Relaxed structures: I41/amd Mo2N(101) on P212121 BaSiO3(001)

5 cells of Mo2N(101) on 4 of BaSiO3(001), with [10-1] along [100]; the film is strained by +4.8% and +1.7% in the plane and −1.9% along its normal. The learned potential PET-MAD placed the film on the substrate, for up to three pairs of terminations. DFT then relaxed up to 6 Å on each side of the interface, with the rest of the substrate held and the rest of the film rigid, and the same atoms of each slab alone.

The interface (24 Ba, 80 Mo, 40 N, 72 O and 24 Si atoms), relaxed in r2SCAN+rVV10:
240
Lattice="-9.1388 0 0 -4.5694 -11.153 0 0 0 46.08" pbc="T T F"
O -10.235 -8.881 7.024
O -5.666 -8.881 7.024
O -10.235 -3.305 7.024
O -5.666 -3.305 7.024
Ba -7.881 -7.36 7.315
Ba -3.311 -7.36 7.315
Ba -7.881 -1.784 7.315
Ba -3.311 -1.784 7.315
O -10.241 -5.999 7.811
O -5.672 -5.999 7.811
O -5.672 -0.422 7.811
O -1.102 -0.422 7.811
Si -9.937 -10.025 8.081
Si -5.368 -10.025 8.081
Si -9.937 -4.449 8.081
Si -5.368 -4.449 8.081
O -12.868 -9.98 8.462
O -8.299 -9.98 8.462
O -8.299 -4.404 8.462
O -3.729 -4.404 8.462
O -10.582 -9.638 9.591
O -6.013 -9.638 9.591
O -10.582 -4.061 9.591
O -6.013 -4.061 9.591
Si -12.206 -9.497 9.909
Si -7.636 -9.497 9.909
Si -7.636 -3.92 9.909
Si -3.067 -3.92 9.909
O -7.934 -7.926 10.098
O -3.364 -7.926 10.098
O -7.934 -2.349 10.098
O -3.364 -2.349 10.098
Ba -10.164 -6.618 10.765
Ba -5.594 -6.618 10.765
Ba -5.594 -1.042 10.765
Ba -1.025 -1.042 10.765
O -12.549 -10.489 11.114
O -7.98 -10.489 11.114
O -7.98 -4.912 11.114
O -3.41 -4.912 11.114
O -10.297 -7.723 13.148
O -5.727 -7.723 13.148
O -5.727 -2.147 13.148
O -1.158 -2.147 13.148
Ba -12.654 -9.397 13.471
Ba -8.085 -9.397 13.471
Ba -8.085 -3.82 13.471
Ba -3.515 -3.82 13.471
O -10.31 -10.706 14.059
O -5.74 -10.706 14.059
O -10.31 -5.129 14.059
O -5.74 -5.129 14.059
Si -10.61 -6.682 14.322
Si -6.04 -6.682 14.322
Si -6.04 -1.105 14.322
Si -1.471 -1.105 14.322
O -7.663 -6.795 14.691
O -3.093 -6.795 14.691
O -7.663 -1.219 14.691
O -3.093 -1.219 14.691
O -9.948 -7.146 15.78
O -5.378 -7.146 15.78
O -5.378 -1.569 15.78
O -0.809 -1.569 15.78
Si -8.325 -7.26 16.149
Si -3.756 -7.26 16.149
Si -8.325 -1.683 16.149
Si -3.756 -1.683 16.149
O -12.595 -8.812 16.412
O -8.025 -8.812 16.412
O -8.025 -3.236 16.412
O -3.456 -3.236 16.412
Ba -10.37 -10.121 17
Ba -5.8 -10.121 17
Ba -10.37 -4.544 17
Ba -5.8 -4.544 17
O -8.012 -6.218 17.323
O -3.443 -6.218 17.323
O -8.012 -0.641 17.323
O -3.443 -0.641 17.323
O -10.359 -9.131 19.399
O -5.659 -9.13 19.372
O -10.263 -3.614 19.452
O -5.626 -3.553 19.466
Ba -7.883 -7.402 19.584
Ba -7.852 -1.776 19.648
Ba -3.357 -7.436 19.658
Ba -3.351 -1.921 19.758
O -5.724 -6.183 20.188
O -10.213 -6.231 20.345
O -1.229 -0.543 20.334
O -5.501 -0.502 20.359
Si -5.421 -10.16 20.572
Si -9.926 -10.082 20.61
Si -9.938 -4.675 20.606
Si -5.351 -4.679 20.574
O -12.925 -10.211 20.922
O -8.305 -4.578 20.931
O -8.387 -9.595 21.01
O -3.735 -4.714 20.976
O -6.042 -9.554 22.004
O -10.659 -9.739 22.077
O -10.598 -4.259 22.081
O -6.019 -4.296 22.055
O -7.799 -2.308 22.199
Si -12.287 -9.583 22.311
Si -7.606 -3.891 22.261
O -3.451 -8.023 22.365
Si -3.09 -4.229 22.442
Si -7.627 -9.76 22.49
O -3.485 -2.716 22.681
O -3.3 -0.074 23
Ba -10.226 -6.999 23.249
Ba -1.019 -1.41 23.154
Ba -5.629 -1.24 23.332
O -7.96 -8.477 23.437
Ba -5.607 -6.902 23.368
O -3.332 -5.407 23.539
O -12.64 -10.531 23.574
O -8.09 -4.598 23.606
N -3.393 -8.067 25.498
Mo -12.636 -10.065 25.577
N -7.931 -6.351 25.577
Mo -8.064 -4.275 25.633
N -3.354 -3.595 25.594
N -8.16 -1.929 25.571
N -8.072 -10.585 25.703
Mo -7.925 -8.44 25.743
Mo -3.362 -5.633 25.676
Mo -3.327 -1.611 25.886
N -5.187 -10.658 26.419
N -5.156 -6.203 26.401
N -5.365 -1.614 26.383
N -9.819 -8.311 26.456
N -9.805 -3.889 26.529
Mo -9.94 -10.549 26.61
Mo -5.21 -8.301 26.578
Mo -9.759 -6.093 26.623
Mo -5.222 -3.764 26.556
Mo -0.763 -1.693 26.625
Mo -7.202 -1.731 27.212
Mo -6.98 -10.43 27.37
Mo -11.64 -8.311 27.361
Mo -6.992 -6.029 27.381
Mo -2.492 -3.914 27.45
Mo -13.145 -10.684 28.189
Mo -8.682 -8.271 28.336
Mo -4.128 -6.18 28.322
Mo -8.625 -3.855 28.304
Mo -4.133 -1.659 28.318
Mo -10.384 -10.526 29.114
Mo -5.796 -3.852 29.11
N -5.873 -10.588 29.233
N -10.544 -8.365 29.244
Mo -5.746 -8.362 29.168
Mo -10.339 -6.057 29.195
N -5.956 -1.701 29.247
Mo -1.143 -1.604 29.207
N -5.978 -6.14 29.261
N -10.505 -3.91 29.261
N -12.206 -10.554 30.144
Mo -7.805 -10.554 30.141
Mo -7.804 -1.622 30.142
N -3.047 -1.602 30.118
Mo -12.39 -8.299 30.17
N -7.613 -8.314 30.158
Mo -7.846 -6.103 30.17
N -3.058 -6.077 30.161
N -7.613 -3.869 30.173
Mo -3.261 -3.829 30.16
Mo -4.943 -10.44 31.09
Mo -9.513 -8.21 31.09
Mo -4.943 -5.979 31.09
Mo -9.513 -3.748 31.09
Mo -4.943 -1.518 31.09
Mo -11.024 -10.649 31.894
Mo -6.454 -8.418 31.894
Mo -11.024 -6.188 31.894
Mo -6.454 -3.957 31.894
Mo -1.885 -1.726 31.894
N -12.904 -10.603 32.853
Mo -8.275 -10.583 32.861
N -8.334 -8.372 32.853
Mo -3.706 -8.352 32.861
Mo -8.275 -6.122 32.861
N -3.765 -6.142 32.853
N -8.334 -3.911 32.853
Mo -3.706 -3.891 32.861
Mo -8.275 -1.661 32.861
N -3.765 -1.681 32.853
N -10.151 -10.514 33.811
Mo -5.646 -10.513 33.794
Mo -10.215 -8.282 33.794
N -5.582 -8.283 33.811
N -10.151 -6.053 33.811
Mo -5.646 -6.051 33.794
Mo -10.215 -3.821 33.794
N -5.582 -3.822 33.811
Mo -5.646 -1.59 33.794
N -1.012 -1.591 33.811
Mo -12.058 -10.471 34.778
Mo -7.489 -8.24 34.778
Mo -2.919 -6.01 34.778
Mo -7.489 -3.779 34.778
Mo -2.919 -1.548 34.778
Mo -8.98 -10.535 35.519
Mo -4.41 -8.304 35.519
Mo -8.98 -6.074 35.519
Mo -4.41 -3.843 35.519
Mo -8.98 -1.612 35.519
Mo -6.171 -10.508 36.448
Mo -10.741 -8.278 36.448
Mo -6.171 -6.047 36.448
Mo -1.602 -3.817 36.448
Mo -6.171 -1.586 36.448
N -10.831 -10.534 36.48
N -6.261 -8.303 36.48
N -10.831 -6.072 36.48
N -6.261 -3.842 36.48
N -1.692 -1.611 36.48
Mo -12.711 -10.5 37.454
Mo -8.142 -8.27 37.454
Mo -3.572 -6.039 37.454
Mo -8.142 -3.808 37.454
Mo -3.572 -1.578 37.454
N -7.739 -10.502 37.896
N -12.309 -8.272 37.896
N -7.739 -6.041 37.896
N -3.17 -3.811 37.896
N -7.739 -1.58 37.896
Mo -9.721 -10.506 38.113
Mo -5.152 -8.275 38.113
Mo -9.721 -6.045 38.113
Mo -5.152 -3.814 38.113
Mo -9.721 -1.584 38.113
Mo -6.146 -10.517 39.026
Mo -10.715 -8.287 39.026
Mo -6.146 -6.056 39.026
Mo -1.576 -3.825 39.026
Mo -6.146 -1.595 39.026

The strained slab of I41/amd Mo2N(101) alone (80 Mo and 40 N atoms), relaxed in r2SCAN+rVV10:
120
Lattice="-9.1388 0 0 -4.5694 -11.153 0 0 0 26.88" pbc="T T F"
N -8.24 -10.914 6.694
N -3.662 -3.894 6.743
N -8.212 -1.526 6.712
N -3.697 -8.275 6.791
N -8.228 -5.661 6.787
Mo -8.326 -8.944 6.883
Mo -12.736 -10.668 6.968
Mo -3.684 -6.001 6.972
Mo -8.226 -3.664 6.971
Mo -3.639 -1.773 6.999
N -9.946 -8.004 7.533
N -5.503 -10.54 7.629
N -5.524 -6.133 7.565
N -10.077 -3.736 7.612
N -5.556 -1.729 7.612
Mo -10.116 -10.841 7.731
Mo -5.476 -8.348 7.744
Mo -9.968 -5.99 7.72
Mo -5.48 -3.846 7.741
Mo -0.898 -1.607 7.748
Mo -11.753 -8.324 8.464
Mo -7.279 -5.972 8.501
Mo -7.296 -10.598 8.586
Mo -2.666 -3.956 8.565
Mo -7.343 -1.697 8.634
Mo -8.813 -8.279 9.34
Mo -13.399 -10.558 9.451
Mo -4.278 -6.238 9.457
Mo -8.886 -3.884 9.51
Mo -4.311 -1.72 9.517
Mo -10.523 -10.498 10.254
Mo -6.008 -8.327 10.306
Mo -10.549 -6.11 10.293
Mo -6.01 -3.918 10.282
Mo -1.361 -1.606 10.344
N -6.142 -10.618 10.384
N -10.647 -8.348 10.384
N -6.125 -6.168 10.404
N -10.735 -3.917 10.438
N -6.173 -1.718 10.419
N -12.372 -10.529 11.306
Mo -8.02 -10.542 11.326
N -7.855 -8.315 11.305
Mo -3.427 -8.314 11.293
Mo -8.009 -6.107 11.304
N -3.27 -6.107 11.305
Mo -3.48 -3.885 11.334
N -7.835 -3.846 11.327
N -3.242 -1.652 11.302
Mo -8.026 -1.634 11.361
Mo -5.153 -10.456 12.257
Mo -9.723 -8.225 12.257
Mo -5.153 -5.995 12.257
Mo -9.723 -3.764 12.257
Mo -5.153 -1.534 12.257
Mo -11.234 -10.664 13.061
Mo -6.664 -8.434 13.061
Mo -11.234 -6.203 13.061
Mo -6.664 -3.973 13.061
Mo -2.095 -1.742 13.061
N -13.114 -10.619 14.019
Mo -8.485 -10.599 14.027
N -8.544 -8.388 14.019
Mo -3.916 -8.368 14.027
N -3.975 -6.157 14.019
Mo -8.485 -6.138 14.027
N -8.544 -3.927 14.019
Mo -3.916 -3.907 14.027
Mo -8.485 -1.676 14.027
N -3.975 -1.696 14.019
N -10.361 -10.53 14.978
Mo -5.856 -10.528 14.961
Mo -10.425 -8.298 14.961
N -5.792 -8.299 14.978
N -10.361 -6.068 14.978
Mo -5.856 -6.067 14.961
Mo -10.425 -3.837 14.961
N -5.792 -3.838 14.978
Mo -5.856 -1.606 14.961
N -1.222 -1.607 14.978
Mo -12.268 -10.487 15.945
Mo -7.699 -8.256 15.945
Mo -3.129 -6.025 15.945
Mo -7.699 -3.795 15.945
Mo -3.129 -1.564 15.945
Mo -9.19 -10.55 16.686
Mo -4.62 -8.32 16.686
Mo -9.19 -6.089 16.686
Mo -4.62 -3.859 16.686
Mo -9.19 -1.628 16.686
N -11.041 -10.549 17.646
Mo -6.381 -10.524 17.615
Mo -10.951 -8.294 17.615
N -6.471 -8.319 17.646
N -11.041 -6.088 17.646
Mo -6.381 -6.063 17.615
N -6.472 -3.858 17.646
Mo -1.812 -3.832 17.615
Mo -6.382 -1.602 17.615
N -1.902 -1.627 17.646
Mo -12.921 -10.516 18.62
Mo -8.352 -8.285 18.62
Mo -3.782 -6.055 18.62
Mo -8.352 -3.824 18.62
Mo -3.782 -1.593 18.62
N -7.949 -10.518 19.062
N -12.519 -8.288 19.062
N -7.949 -6.057 19.062
N -3.38 -3.826 19.062
N -7.949 -1.596 19.062
Mo -9.931 -10.522 19.28
Mo -5.362 -8.291 19.28
Mo -9.931 -6.061 19.28
Mo -5.362 -3.83 19.28
Mo -0.792 -1.599 19.28
Mo -6.356 -10.533 20.192
Mo -10.925 -8.302 20.192
Mo -6.356 -6.072 20.192
Mo -1.786 -3.841 20.192
Mo -6.356 -1.611 20.192
